Relaxed structures: In0.3125Ga0.6875Sb/In0.375Al0.5Ga0.125Sb on Al0.625Ga0.375Sb(001)

Each layer is strained to the substrate's lattice, and an alloy is one quasirandom cell.

Bulk In0.3125Ga0.6875Sb, strained in its (001) plane (11 Ga, 5 In and 16 Sb atoms), relaxed in r2SCAN+rVV10:
32
Lattice="8.6889 0 0 0 8.6889 0 0 0 12.6698" pbc="T T T"
In 0.011 4.382 0.789
Ga 4.339 4.392 0.791
In 0.013 8.647 0.791
In 4.335 8.659 0.793
Sb 6.431 4.45 2.39
Sb 2.259 4.347 2.459
Sb 6.52 8.584 2.483
Sb 2.174 0.005 2.553
Ga 2.193 2.196 4.045
In 6.507 2.196 4.027
Ga 2.189 6.498 4.036
Ga 6.501 6.492 4.034
Sb 8.675 6.497 5.547
Sb 0.085 2.183 5.649
Sb 4.358 6.513 5.569
Sb 4.267 2.173 5.67
Ga 4.347 4.375 7.126
Ga 8.684 4.373 7.127
Ga 4.347 8.655 7.126
Ga 8.684 8.652 7.127
Sb 2.173 4.436 8.606
Sb 2.185 8.59 8.628
Sb 6.498 0.001 8.685
Sb 6.513 4.345 8.662
In 2.193 2.183 10.228
Ga 6.489 2.19 10.222
Ga 2.193 6.498 10.211
Ga 6.494 6.501 10.213
Sb 0.014 6.514 11.678
Sb 8.593 2.169 11.793
Sb 4.328 6.439 11.771
Sb 4.431 2.267 11.887

Bulk In0.375Al0.5Ga0.125Sb, strained in its (001) plane (8 Al, 2 Ga, 6 In and 16 Sb atoms), relaxed in r2SCAN+rVV10:
32
Lattice="8.6889 0 0 0 8.6889 0 0 0 12.8762" pbc="T T T"
Al 4.38 0.005 0.762
In 8.647 0.003 0.763
Al 4.375 4.341 0.762
Al 8.652 4.34 0.761
Sb 2.17 4.346 2.214
Sb 2.263 8.687 2.312
Sb 6.511 4.338 2.378
Sb 6.419 0.007 2.474
In 2.202 2.205 3.979
Ga 6.485 2.202 3.974
In 2.202 6.483 3.986
Al 6.483 6.489 3.985
Sb 8.598 2.174 5.544
Sb 4.434 2.264 5.643
Sb 8.606 6.517 5.561
Sb 4.426 6.422 5.662
In 4.369 0.006 7.283
In 8.666 0.008 7.285
Al 4.369 4.337 7.286
In 8.668 4.339 7.289
Sb 2.264 4.335 8.916
Sb 6.424 4.345 8.944
Sb 2.174 0.01 9.011
Sb 6.517 8.688 9.043
Ga 2.203 2.2 10.509
Al 6.492 2.201 10.502
Al 2.204 6.489 10.508
Al 6.491 6.487 10.506
Sb 8.686 2.264 11.993
Sb 8.679 6.422 12.001
Sb 4.355 2.175 12.086
Sb 4.362 6.516 12.096

A superlattice of the two layers (12 Al, 18 Ga, 18 In and 48 Sb atoms), relaxed in r2SCAN:
96
Lattice="8.6889 0 0 0 8.6889 0 0 0 38.319" pbc="T T T"
In 0.002 4.359 0.795
In 0.001 8.673 0.793
In 4.345 8.677 0.799
Ga 4.354 4.359 0.85
Sb 6.448 4.424 2.428
Sb 2.172 0.006 2.543
Sb 2.249 4.339 2.469
Sb 6.52 8.597 2.498
Ga 2.191 2.19 4.049
Ga 2.186 6.499 4.03
Ga 6.506 6.492 4.034
In 6.514 2.185 4.064
Sb 8.678 6.498 5.546
Sb 4.357 6.511 5.562
Sb 0.096 2.177 5.661
Sb 4.261 2.169 5.677
Ga 0 4.373 7.124
Ga 4.345 4.375 7.123
Ga 0 8.647 7.125
Ga 4.345 8.649 7.124
Sb 2.174 4.434 8.603
Sb 2.184 8.587 8.62
Sb 6.515 4.345 8.654
Sb 6.502 8.688 8.673
In 2.187 2.177 10.219
Ga 6.493 2.187 10.208
Ga 2.192 6.498 10.195
Ga 6.5 6.503 10.199
Sb 4.329 6.449 11.74
Sb 0.018 6.515 11.665
Sb 8.592 2.166 11.788
Sb 4.432 2.256 11.862
In 0.019 4.385 13.445
Ga 4.338 4.395 13.402
In 4.333 8.656 13.448
In 0.019 8.641 13.452
Sb 6.412 4.463 15.002
Sb 2.286 4.351 15.087
Sb 6.518 8.571 15.132
Sb 2.18 0.004 15.215
In 6.488 2.211 16.623
Ga 2.217 2.212 16.682
Ga 2.21 6.486 16.683
Ga 6.481 6.476 16.678
Sb 8.674 6.417 18.147
Sb 0.072 2.27 18.214
Sb 4.289 2.176 18.32
Sb 4.363 6.512 18.256
Al 4.365 4.358 19.821
Al 8.662 4.36 19.814
Al 4.37 8.676 19.816
In 8.657 8.671 19.805
Sb 2.167 4.375 21.275
Sb 6.512 4.345 21.414
Sb 2.262 8.669 21.368
Sb 6.422 0.008 21.506
In 2.2 2.209 23.004
Ga 6.485 2.204 23.005
Al 6.483 6.493 23.018
In 2.202 6.488 23.061
Sb 8.599 2.177 24.57
Sb 8.594 6.52 24.602
Sb 4.432 2.268 24.668
Sb 4.438 6.422 24.704
In 4.368 0.012 26.308
In 8.662 0.015 26.312
Al 4.37 4.334 26.316
In 8.664 4.338 26.316
Sb 2.262 4.337 27.936
Sb 2.173 0.011 28.029
Sb 6.423 4.345 27.968
Sb 6.514 0.001 28.063
Ga 2.201 2.2 29.522
Al 6.493 2.2 29.513
Al 2.201 6.492 29.524
Al 6.491 6.49 29.52
Sb 8.682 2.26 30.999
Sb 8.676 6.427 31.014
Sb 4.357 2.175 31.085
Sb 4.361 6.519 31.102
Al 4.381 0.011 32.635
Al 4.377 4.338 32.629
Al 8.644 4.336 32.633
In 8.638 0.007 32.653
Sb 2.168 4.33 34.063
Sb 2.268 0.015 34.18
Sb 6.505 4.335 34.247
Sb 6.404 0.011 34.359
In 2.21 6.475 35.808
In 2.209 2.216 35.856
Ga 6.473 2.21 35.858
Al 6.471 6.481 35.851
Sb 8.598 2.174 37.406
Sb 8.622 6.514 37.374
Sb 4.429 2.285 37.538
Sb 4.402 6.404 37.511
